Relaxed surfaces of ZnAsBeI (P3m1)

Miller indices refer to the conventional cell with roughly a = 4.1 Å, c = 6.6 Å. A slab's termination, or an adsorbate's site, needn't be the most stable one. Unless it was free, the lattice is the bulk crystal's, which may come from another functional.

A (0001) slab (2 As, 2 Be, 2 I and 2 Zn atoms), relaxed in r2SCAN+rVV10 with the first 4 atoms held:
8
Lattice="4.0757 0 0 -2.0379 3.5297 0 0 0 24.7532" pbc="T T F"
Be 2.038 1.177 9.503
I 0 2.353 10.717
Zn 0 2.353 14.036
As 2.038 1.177 14.272
Zn 0 2.353 7.186
As 2.038 1.177 7.382
Be 2.038 1.177 16.389
I 0 2.353 17.622

A (0001) slab (3 As, 3 Be, 3 I and 3 Zn atoms), relaxed in r2SCAN+rVV10 with the first 4 atoms held:
12
Lattice="4.0757 0 0 -2.0379 3.5297 0 0 0 31.6491" pbc="T T F"
Zn 0 2.353 14.036
As 2.038 1.177 14.272
Be 2.038 1.177 16.399
I 0 2.353 17.613
Zn 0 2.353 7.196
As 2.038 1.177 7.375
Be 2.038 1.177 9.498
I 0 2.353 10.734
Zn 0 2.353 20.894
As 2.038 1.177 21.158
Be 2.038 1.177 23.276
I 0 2.353 24.508
